Relaxed structures from a DFT study of gaseous SiCl(NCO); name: chloro(isocyanato)silicon

They can include metastable forms and fragments. An ion may have rearranged or come apart. Learned potentials proposed many of the starting structures.

The neutral form of SiCl(NCO) (1 C, 1 Cl, 1 N, 1 O and 1 Si atoms, singlet), relaxed in ωB97X-D3(BJ):
5
pbc="F F F"
Si -0.315 0.395 -1.487
Cl -1.43 2.106 -1.119
O 1.103 -1.593 1.6
C 0.594 -0.853 0.864
N 0.048 -0.055 0.142

The cation of SiCl(NCO) (1 C, 1 Cl, 1 N, 1 O and 1 Si atoms, charge +1, doublet), relaxed in ωB97X-D3(BJ):
5
pbc="F F F"
Si -0.583 0.333 -1.233
Cl -1.327 2.125 -1.535
O 1.168 -1.581 1.632
C 0.651 -0.853 0.928
N 0.092 -0.023 0.207

The anion of SiCl(NCO) (1 C, 1 Cl, 1 N, 1 O and 1 Si atoms, charge -1, doublet), relaxed in ωB97X-D3(BJ):
5
pbc="F F F"
Si -0.363 0.494 -1.636
Cl -1.51 2.18 -0.776
O 1.102 -1.564 1.661
C 0.626 -0.893 0.798
N 0.146 -0.217 -0.047
